Relaxed structures from a DFT study of interstitial O in a stack of monoclinic HfO2(001) between TiN(111) electrodes

They can include metastable forms and reference structures, such as a clean host or a free molecule. Learned potentials proposed many of the starting structures, and made any amorphous part.

A periodic cell (Hf72N60O145Ti80, net moment 0.4 μB), relaxed in r2SCAN:
357
Lattice="15.3412 0 0 0 10.3626 0 -0.6477 1.15 25.4566" pbc="T T T"
Ti 6.411 0.154 0.047
Ti 4.858 2.712 0.041
Ti 4.848 7.952 0.003
Ti 0.29 0.215 0.067
Ti 1.738 2.719 0.102
Ti 7.954 2.828 0.065
Ti 0.246 5.39 0.09
Ti 9.417 5.361 0.102
Ti 1.74 7.931 0.102
Ti 7.894 7.959 0.051
Ti 9.404 0.084 0.15
N 12.593 8.792 1.047
N 1.849 0.999 1.131
N 4.833 1.013 1.13
N 14.086 1.045 1.131
N 3.334 3.602 1.129
N 6.384 3.649 1.115
N 9.497 3.647 1.126
N 12.549 3.636 1.124
N 1.833 6.179 1.106
N 4.839 6.196 1.115
N 11.031 6.198 1.097
N 14.057 6.222 1.127
N 0.25 8.795 1.134
N 3.314 8.77 1.141
N 6.345 8.756 1.123
N 11.02 0.997 1.154
N 7.879 1.064 1.156
N 0.26 3.614 1.153
N 7.923 6.228 1.166
N 9.478 8.779 1.219
Ti 11.208 9.569 2.232
Ti 3.323 1.852 2.326
Ti 12.551 1.855 2.302
Ti 9.377 2.018 2.322
Ti 1.823 4.488 2.329
Ti 4.854 4.48 2.289
Ti 11.025 4.47 2.303
Ti 14.058 4.466 2.31
Ti 3.324 7.026 2.303
Ti 12.555 7.007 2.275
Ti 7.782 9.627 2.323
Ti 1.814 9.656 2.332
Ti 4.839 9.657 2.322
Ti 14.112 9.656 2.311
Ti 0.279 1.885 2.377
Ti 6.384 1.922 2.354
Ti 7.903 4.505 2.355
Ti 0.263 7.067 2.361
Ti 6.406 7.056 2.363
Ti 9.489 7.109 2.363
N 8.96 0.408 3.435
N 6.319 0.168 3.587
N 1.8 2.731 3.596
N 11.006 2.721 3.589
N 14.075 2.75 3.57
N 4.845 2.755 3.578
N 7.887 2.815 3.607
N 0.271 5.325 3.579
N 3.326 5.333 3.575
N 6.383 5.344 3.582
N 9.481 5.333 3.601
N 12.548 5.337 3.561
N 1.803 7.907 3.588
N 4.859 7.919 3.576
N 7.951 7.94 3.615
N 11.071 7.866 3.58
N 14.078 7.924 3.563
N 0.278 10.501 3.583
N 3.316 10.509 3.583
N 12.626 10.516 3.566
O 10.159 10.181 3.814
Ti 1.788 0.992 4.848
Ti 4.831 0.998 4.825
Ti 14.12 1.019 4.814
Ti 0.281 3.624 4.811
Ti 3.314 3.594 4.807
Ti 6.388 3.63 4.823
Ti 12.548 3.61 4.82
Ti 1.787 6.175 4.84
Ti 4.845 6.178 4.813
Ti 7.931 6.211 4.832
Ti 11.034 6.191 4.841
Ti 14.098 6.209 4.809
Ti 0.287 8.79 4.813
Ti 3.321 8.765 4.819
Ti 6.406 8.793 4.83
Ti 12.564 8.768 4.831
Ti 7.799 1.109 4.875
Ti 9.468 3.592 4.858
Ti 11.165 1.096 4.972
Ti 9.48 8.674 4.962
N 0.28 1.85 6.032
N 3.322 1.859 6.031
N 9.494 1.862 5.995
N 1.81 4.435 6.029
N 4.835 4.499 6.002
N 11.019 4.474 6.041
N 14.101 4.469 6.009
N 0.275 7.024 6.024
N 3.335 7.038 6.022
N 6.395 7.042 6.014
N 9.502 7.027 6.05
N 12.524 7.091 6.05
N 1.816 9.609 6.032
N 14.11 9.639 6.018
N 4.838 9.672 6.003
N 7.923 9.655 6.044
N 6.336 1.893 6.056
N 12.566 1.952 6.091
N 7.91 4.462 6.058
N 11.056 9.645 6.112
Ti 1.793 2.712 7.149
Ti 14.111 2.712 7.108
Ti 4.878 2.788 7.078
Ti 6.395 5.295 7.137
Ti 12.631 5.349 7.082
Ti 9.458 5.354 7.136
Ti 1.795 7.883 7.147
Ti 14.107 7.88 7.107
Ti 4.905 7.955 7.068
Ti 6.394 10.466 7.141
Ti 12.658 10.53 7.115
Ti 9.464 10.556 7.114
Ti 7.925 2.686 7.213
Ti 0.273 5.256 7.161
Ti 3.338 5.312 7.182
Ti 7.922 7.852 7.215
Ti 0.283 10.428 7.171
Ti 3.34 10.484 7.192
Ti 11.012 2.844 7.3
Ti 11.043 7.985 7.305
O 14.007 1.068 8.441
O 3.346 3.437 8.402
O 13.969 6.23 8.442
O 3.36 8.611 8.392
O 6.252 3.545 8.467
O 6.271 8.714 8.461
O 7.921 0.876 8.553
O 0.437 3.532 8.565
O 7.916 6.058 8.558
O 0.437 8.709 8.562
O 11.205 2.869 9.317
O 11.205 8.042 9.321
Hf 4.232 1.77 9.65
Hf 4.232 6.952 9.643
Hf 9.516 1.87 9.692
Hf 9.511 7.049 9.7
Hf 2.161 4.523 9.812
Hf 2.163 9.698 9.811
Hf 15.022 2.074 9.889
Hf 7.285 4.51 9.947
Hf 12.24 4.477 9.888
Hf 15.007 7.251 9.877
Hf 12.238 9.647 9.904
Hf 7.288 9.693 9.948
O 5.596 0.484 10.316
O 5.595 5.671 10.321
O 10.631 5.542 10.418
O 10.629 10.721 10.418
O 0.565 5.58 10.467
O 0.571 10.757 10.471
O 13.776 3.4 10.842
O 13.775 8.577 10.854
O 3.534 3.314 10.98
O 8.739 3.332 10.955
O 3.537 8.493 10.976
O 8.74 8.514 10.958
O 3.159 0.713 11.187
O 8.279 0.765 11.241
O 13.495 0.829 11.202
O 3.159 5.896 11.188
O 8.281 5.946 11.247
O 13.489 6.011 11.205
O 0.987 3.203 11.4
O 0.986 8.382 11.401
O 6.302 3.541 11.596
O 6.306 8.723 11.6
O 11.485 3.665 11.877
O 11.481 8.843 11.886
Hf 4.725 4.777 12.134
Hf 14.911 4.776 12.141
Hf 4.724 9.955 12.134
Hf 14.915 9.954 12.143
Hf 9.837 4.805 12.23
Hf 9.833 9.989 12.231
Hf 2.43 2.204 12.552
Hf 7.562 2.229 12.576
Hf 12.676 2.22 12.569
Hf 2.426 7.385 12.552
Hf 7.563 7.41 12.582
Hf 12.676 7.399 12.576
O 5.949 1.002 12.945
O 0.877 0.896 13.002
O 11.025 1.089 12.954
O 0.876 6.075 13.005
O 5.952 6.182 12.95
O 11.027 6.265 12.961
O 4.019 3.316 13.525
O 14.262 3.275 13.501
O 4.018 8.497 13.525
O 14.263 8.457 13.51
O 9.133 3.307 13.578
O 9.134 8.488 13.585
O 13.81 0.624 13.813
O 3.573 0.677 13.78
O 8.677 0.67 13.826
O 13.81 5.806 13.816
O 3.575 5.859 13.786
O 8.68 5.853 13.833
O 1.605 3.03 14.28
O 1.604 8.21 14.282
O 6.741 3.003 14.35
O 6.74 8.183 14.356
O 11.963 2.865 14.506
O 11.964 8.043 14.511
Hf 0.002 1.749 14.765
Hf 5.121 1.773 14.764
Hf 10.246 1.769 14.809
Hf 0 6.933 14.77
Hf 10.247 6.949 14.816
Hf 5.121 6.955 14.77
Hf 2.887 4.377 15.176
Hf 8.01 4.371 15.211
Hf 13.132 4.355 15.221
Hf 13.133 9.535 15.223
Hf 2.887 9.558 15.177
Hf 8.011 9.552 15.214
O 11.425 5.45 15.526
O 11.425 10.627 15.516
O 1.268 5.583 15.584
O 6.364 5.564 15.572
O 6.363 10.739 15.566
O 1.262 10.752 15.579
O 14.702 3.249 16.149
O 4.447 3.26 16.136
O 4.447 8.44 16.139
O 9.579 3.26 16.183
O 9.583 8.438 16.195
O 14.705 8.43 16.164
O 3.999 5.903 16.42
O 9.106 5.91 16.436
O 14.23 5.915 16.433
O 3.997 11.085 16.401
O 9.106 11.09 16.416
O 14.233 11.091 16.427
O 2.097 3.623 16.988
O 7.195 3.601 16.999
O 2.101 8.802 17.001
O 7.206 8.784 17.017
O 12.407 3.721 17.137
O 12.406 8.902 17.137
Hf 0.455 4.814 17.405
Hf 5.559 4.796 17.396
Hf 10.68 4.802 17.415
Hf 0.451 9.987 17.41
Hf 5.553 9.973 17.389
Hf 10.671 9.971 17.403
Hf 3.32 2.209 17.801
Hf 8.447 2.209 17.818
Hf 13.586 2.208 17.834
Hf 3.319 7.386 17.818
Hf 8.455 7.39 17.841
Hf 13.578 7.395 17.853
O 11.849 1.131 18.09
O 11.843 6.33 18.106
O 6.813 0.987 18.213
O 1.666 1.051 18.165
O 1.676 6.219 18.191
O 6.814 6.176 18.224
O -0.201 3.335 18.774
O 4.883 3.319 18.757
O 10.004 3.309 18.781
O -0.2 8.514 18.806
O 4.884 8.497 18.762
O 10.007 8.503 18.808
O 9.542 5.841 19.039
O 4.435 11.04 19.013
O 9.521 11.012 19.003
O 4.442 5.862 19.056
O 14.67 5.858 19.053
O 14.665 11.026 19.052
O 2.536 2.945 19.632
O 7.62 2.977 19.604
O 7.632 8.146 19.65
O 2.532 8.116 19.655
O 12.872 2.808 19.76
O 12.853 8.014 19.786
Hf 11.14 1.721 19.987
Hf 0.876 1.783 20.047
Hf 6.004 1.762 20.009
Hf 6.021 6.933 20.036
Hf 11.127 6.926 20.027
Hf 0.868 6.966 20.069
Hf 3.718 4.383 20.42
Hf 8.897 4.352 20.436
Hf 14.012 4.373 20.439
Hf 3.724 9.569 20.402
Hf 8.865 9.585 20.443
Hf 14.017 9.557 20.476
O 12.298 5.443 20.656
O 12.297 10.595 20.688
O 2.092 5.558 20.807
O 2.099 10.732 20.77
O 7.281 5.587 20.941
O 7.237 10.768 20.956
O 10.538 3.285 21.321
O 0.202 3.228 21.413
O 5.287 3.235 21.362
O 5.306 8.425 21.362
O 10.442 8.453 21.403
O 0.188 8.398 21.478
O 9.938 11.063 21.548
O 4.86 11.065 21.613
O 4.904 5.841 21.701
O -0.278 5.858 21.702
O 9.943 5.874 21.656
O -0.276 11.046 21.682
O 8.087 3.469 22.167
O 2.926 3.668 22.228
O 7.981 8.714 22.284
O 2.981 8.884 22.257
O 13.262 3.84 22.362
O 13.268 9.065 22.492
Hf 6.422 4.603 22.609
Hf 6.302 9.866 22.646
Hf 1.263 4.753 22.712
Hf 11.519 4.771 22.676
Hf 11.441 9.924 22.682
Hf 1.308 9.951 22.73
Hf 14.047 2.047 22.853
Hf 4.021 2.147 22.925
Hf 9.659 2.297 22.94
Hf 4.092 7.329 22.916
Hf 14.081 7.261 22.906
Hf 9.375 7.449 22.93
O 12.119 1.457 23.093
O 12.182 6.608 23.158
O 2.244 1.268 23.315
O 2.464 6.28 23.306
O 5.644 3.136 24.052
O 7.354 5.668 24.123
O 5.713 8.309 24.075
O -0.118 3.075 24.183
O 4.509 10.795 24.192
O 7.246 10.796 24.215
O 10.115 10.936 24.233
O 8.722 2.966 24.547
Ti 11.942 1.331 25.217
Ti 2.664 1.204 25.338
Ti 2.641 6.41 25.319
Ti 11.929 6.492 25.256
Ti 10.397 3.897 25.405
Ti 5.762 6.534 25.439
Ti 10.326 9.094 25.377
Ti 13.447 9.122 25.401
Ti 13.454 3.916 25.452

A periodic cell (Hf72N60O145Ti80, net moment 0.3 μB), relaxed in r2SCAN:
357
Lattice="15.3412 0 0 0 10.3626 0 -0.6477 1.15 25.4566" pbc="T T T"
Ti 14.1 2.772 0.001
Ti 6.419 5.361 0
Ti 4.868 7.957 0.022
Ti 0.279 0.213 0.077
Ti 6.443 0.156 0.082
Ti 1.738 2.714 0.104
Ti 4.877 2.69 0.064
Ti 7.944 2.762 0.092
Ti 9.41 5.314 0.117
Ti 0.238 5.399 0.094
Ti 1.733 7.932 0.106
Ti 7.903 7.938 0.065
Ti 9.414 0.079 0.15
N 1.85 0.992 1.132
N 11.023 1.009 1.14
N 14.073 1.047 1.13
N 3.338 3.587 1.131
N 6.398 3.616 1.139
N 12.548 3.643 1.119
N 1.833 6.174 1.101
N 4.847 6.18 1.124
N 11.02 6.19 1.104
N 14.036 6.232 1.132
N 0.23 8.805 1.144
N 12.527 8.818 1.096
N 4.86 0.999 1.156
N 7.941 1.019 1.243
N 0.259 3.613 1.151
N 9.489 3.587 1.172
N 7.925 6.191 1.177
N 9.472 8.738 1.195
N 3.325 8.765 1.15
N 6.396 8.76 1.169
Ti 3.33 1.836 2.326
Ti 12.549 1.873 2.288
Ti 4.862 4.45 2.297
Ti 1.823 4.479 2.327
Ti 11.037 4.469 2.313
Ti 14.055 4.476 2.308
Ti 3.325 7.018 2.299
Ti 12.538 7.037 2.274
Ti 1.816 9.649 2.332
Ti 4.861 9.644 2.345
Ti 11.074 9.621 2.293
Ti 14.058 9.661 2.315
Ti 0.273 1.876 2.38
Ti 6.433 1.887 2.41
Ti 9.456 1.956 2.358
Ti 7.911 4.458 2.381
Ti 6.406 7.028 2.358
Ti 0.254 7.072 2.354
Ti 9.466 7.073 2.361
Ti 7.876 9.598 2.353
N 12.53 0.168 3.564
N 1.797 2.723 3.588
N 4.858 2.728 3.584
N 7.951 2.724 3.643
N 11.01 2.739 3.6
N 14.066 2.752 3.562
N 0.264 5.325 3.572
N 3.323 5.317 3.57
N 6.391 5.309 3.591
N 9.482 5.324 3.607
N 12.539 5.355 3.555
N 1.79 7.899 3.581
N 4.851 7.897 3.57
N 7.93 7.905 3.61
N 11.006 7.942 3.579
N 14.055 7.935 3.556
N 0.259 10.502 3.578
N 3.314 10.492 3.578
N 6.394 10.495 3.605
O 9.481 10.518 3.642
Ti 1.788 0.992 4.838
Ti 4.822 0.972 4.818
Ti 14.075 1.036 4.807
Ti 0.277 3.621 4.804
Ti 3.312 3.572 4.799
Ti 6.411 3.575 4.84
Ti 9.45 3.634 4.839
Ti 12.543 3.61 4.808
Ti 1.776 6.171 4.836
Ti 4.839 6.154 4.794
Ti 7.919 6.191 4.837
Ti 11.018 6.226 4.838
Ti 14.089 6.219 4.792
Ti 3.302 8.747 4.812
Ti 0.268 8.797 4.797
Ti 6.393 8.758 4.827
Ti 12.524 8.782 4.824
Ti 7.813 1.013 4.897
Ti 11.125 1.045 4.859
Ti 9.451 8.728 4.889
N 0.273 1.84 6.013
N 3.318 1.842 6.019
N 1.81 4.422 6.017
N 4.838 4.478 5.995
N 11.038 4.535 6.007
N 14.099 4.482 5.997
N 0.262 7.026 6.009
N 3.32 7.017 6.013
N 6.36 7.019 5.995
N 9.484 7.045 6.017
N 12.517 7.123 6.021
N 1.798 9.6 6.025
N 4.814 9.642 5.996
N 7.856 9.573 6.035
N 14.096 9.637 5.997
N 11.006 9.671 6.033
N 6.375 1.85 6.056
N 9.48 1.831 6.118
N 12.504 1.952 6.081
N 7.922 4.443 6.072
Ti 1.792 2.698 7.143
Ti 14.109 2.711 7.082
Ti 4.867 2.754 7.06
Ti 6.397 5.292 7.126
Ti 9.469 5.379 7.129
Ti 12.669 5.407 7.081
Ti 1.773 7.864 7.144
Ti 4.863 7.923 7.057
Ti 14.108 7.891 7.101
Ti 6.345 10.448 7.138
Ti 12.647 10.529 7.059
Ti 0.283 5.254 7.154
Ti 3.336 5.297 7.177
Ti 7.88 7.795 7.212
Ti 9.33 10.263 7.169
Ti 0.261 10.428 7.16
Ti 3.324 10.472 7.181
Ti 7.887 2.731 7.3
Ti 11.018 8.008 7.275
Ti 11.249 3.094 7.377
N 9.786 1.792 7.54
O 13.998 1.053 8.418
O 3.343 3.435 8.387
O 6.214 3.549 8.438
O 3.319 8.61 8.378
O 0.41 3.524 8.537
O 7.903 6.063 8.546
O 13.942 6.224 8.456
O 6.179 8.621 8.507
O 0.419 8.725 8.545
O 7.756 0.755 8.579
O 11.214 8.02 9.302
O 11.203 2.908 9.402
Hf 4.219 1.763 9.645
Hf 9.446 1.943 9.646
Hf 4.271 6.97 9.644
Hf 9.503 7.055 9.687
Hf 2.169 4.535 9.807
Hf 2.158 9.699 9.811
Hf 15.005 2.069 9.869
Hf 7.312 4.481 9.93
Hf 12.269 4.533 9.925
Hf 15.019 7.259 9.869
Hf 7.232 9.647 9.946
Hf 12.234 9.636 9.878
O 5.599 5.656 10.303
O 10.569 10.69 10.277
O 5.552 10.818 10.331
O 10.635 5.571 10.426
O 0.567 5.579 10.458
O 0.559 10.759 10.459
O 13.786 3.405 10.843
O 13.776 8.58 10.845
O 8.723 8.513 10.95
O 3.538 3.317 10.97
O 8.772 3.339 11.001
O 3.54 8.502 10.974
O 3.136 0.719 11.188
O 8.274 0.793 11.206
O 13.484 0.838 11.186
O 3.171 5.904 11.176
O 8.279 5.945 11.238
O 13.497 6.021 11.208
O 0.99 3.208 11.389
O 0.988 8.384 11.391
O 6.313 3.53 11.578
O 6.29 8.719 11.645
O 11.536 3.745 11.92
O 11.483 8.876 11.862
Hf 4.741 4.776 12.117
Hf 14.922 4.78 12.142
Hf 4.712 9.966 12.145
Hf 14.909 9.966 12.133
Hf 9.842 4.825 12.238
Hf 9.824 10.008 12.177
Hf 2.428 2.215 12.544
Hf 2.435 7.387 12.548
Hf 7.572 2.231 12.581
Hf 12.68 2.238 12.557
Hf 7.569 7.408 12.585
Hf 12.676 7.422 12.57
O 5.951 1.011 12.944
O 11.003 1.128 12.892
O 0.873 0.905 12.995
O 0.883 6.079 13
O 5.959 6.174 12.952
O 11.02 6.309 12.953
O 4.023 3.319 13.517
O 14.27 3.285 13.502
O 4.017 8.496 13.531
O 14.266 8.47 13.504
O 9.141 3.323 13.592
O 9.14 8.513 13.566
O 13.806 0.636 13.802
O 3.574 0.68 13.782
O 8.679 0.68 13.807
O 13.813 5.818 13.812
O 3.578 5.863 13.781
O 8.687 5.866 13.835
O 1.608 3.036 14.278
O 1.606 8.215 14.278
O 6.745 3.011 14.351
O 6.755 8.171 14.37
O 11.974 2.856 14.506
O 11.972 8.056 14.503
Hf 0.006 1.755 14.761
Hf 5.125 1.779 14.762
Hf 10.248 1.778 14.792
Hf 0.005 6.939 14.767
Hf 5.125 6.954 14.77
Hf 10.254 6.965 14.811
Hf 2.893 4.381 15.172
Hf 8.016 4.377 15.214
Hf 13.136 4.36 15.214
Hf 13.141 9.546 15.217
Hf 2.89 9.559 15.179
Hf 8.017 9.559 15.203
O 11.426 5.455 15.514
O 11.424 10.63 15.495
O 1.272 5.588 15.581
O 6.368 5.566 15.577
O 6.367 10.742 15.562
O 1.265 10.756 15.576
O 4.453 3.265 16.136
O 14.706 3.254 16.147
O 4.454 8.442 16.142
O 9.587 3.261 16.182
O 9.586 8.446 16.187
O 14.71 8.434 16.161
O 4.003 5.906 16.422
O 9.112 5.917 16.437
O 14.234 5.919 16.431
O 4.002 11.089 16.404
O 9.11 11.097 16.406
O 14.236 11.096 16.423
O 2.102 3.626 16.987
O 7.202 3.605 17.002
O 2.105 8.804 17.002
O 7.216 8.794 17.018
O 12.41 3.727 17.131
O 12.408 8.906 17.128
Hf 0.462 4.819 17.403
Hf 5.563 4.799 17.399
Hf 10.683 4.806 17.411
Hf 0.457 9.992 17.408
Hf 5.56 9.975 17.39
Hf 10.675 9.977 17.393
Hf 3.326 2.213 17.803
Hf 8.453 2.211 17.816
Hf 13.591 2.216 17.83
Hf 3.327 7.39 17.821
Hf 8.457 7.395 17.84
Hf 13.584 7.401 17.849
O 11.856 1.132 18.085
O 11.85 6.332 18.103
O 6.819 0.989 18.215
O 1.674 1.053 18.168
O 1.683 6.221 18.195
O 6.82 6.178 18.228
O -0.195 3.338 18.773
O 4.89 3.32 18.762
O 10.009 3.313 18.779
O -0.195 8.518 18.805
O 4.893 8.5 18.768
O 10.013 8.508 18.802
O 9.549 5.844 19.04
O 4.442 11.042 19.023
O 9.528 11.014 19
O 4.448 5.863 19.062
O 14.675 5.863 19.053
O 14.671 11.031 19.052
O 2.54 2.95 19.634
O 7.627 2.976 19.607
O 2.539 8.12 19.658
O 7.641 8.144 19.655
O 12.873 2.818 19.752
O 12.854 8.024 19.779
Hf 11.146 1.724 19.984
Hf 0.884 1.785 20.049
Hf 6.013 1.76 20.015
Hf 6.03 6.931 20.043
Hf 11.133 6.928 20.024
Hf 0.875 6.968 20.07
Hf 3.726 4.382 20.427
Hf 8.903 4.353 20.437
Hf 14.019 4.376 20.438
Hf 3.733 9.569 20.41
Hf 8.877 9.585 20.442
Hf 14.023 9.561 20.475
O 12.308 5.453 20.663
O 12.31 10.61 20.696
O 2.102 5.562 20.815
O 2.107 10.734 20.777
O 7.287 5.585 20.952
O 7.246 10.763 20.962
O 10.546 3.287 21.32
O 0.207 3.231 21.414
O 5.294 3.229 21.372
O 5.316 8.422 21.372
O 10.452 8.454 21.404
O 0.192 8.4 21.479
O 9.946 11.064 21.549
O 4.872 11.058 21.634
O 4.913 5.838 21.713
O -0.273 5.862 21.705
O 9.949 5.876 21.657
O -0.268 11.047 21.686
O 8.098 3.464 22.168
O 2.933 3.661 22.235
O 7.996 8.709 22.291
O 2.988 8.878 22.263
O 13.265 3.838 22.361
O 13.271 9.065 22.489
Hf 6.432 4.591 22.619
Hf 1.271 4.755 22.712
Hf 11.524 4.773 22.675
Hf 1.315 9.949 22.732
Hf 6.319 9.858 22.653
Hf 11.448 9.926 22.692
Hf 14.044 2.043 22.853
Hf 4.034 2.145 22.942
Hf 9.669 2.294 22.94
Hf 4.103 7.326 22.928
Hf 14.079 7.263 22.91
Hf 9.394 7.448 22.937
O 12.114 1.465 23.104
O 12.175 6.613 23.163
O 2.262 1.257 23.326
O 2.476 6.276 23.319
O 5.669 3.117 24.07
O 5.722 8.302 24.088
O -0.125 3.063 24.189
O 7.349 5.622 24.157
O 4.524 10.798 24.235
O 7.253 10.78 24.238
O 10.119 10.929 24.237
O 8.717 2.951 24.547
Ti 11.929 1.311 25.241
Ti 2.677 1.19 25.347
Ti 2.655 6.404 25.329
Ti 11.92 6.494 25.265
Ti 10.386 3.891 25.414
Ti 10.327 9.093 25.404
Ti 13.423 9.133 25.416
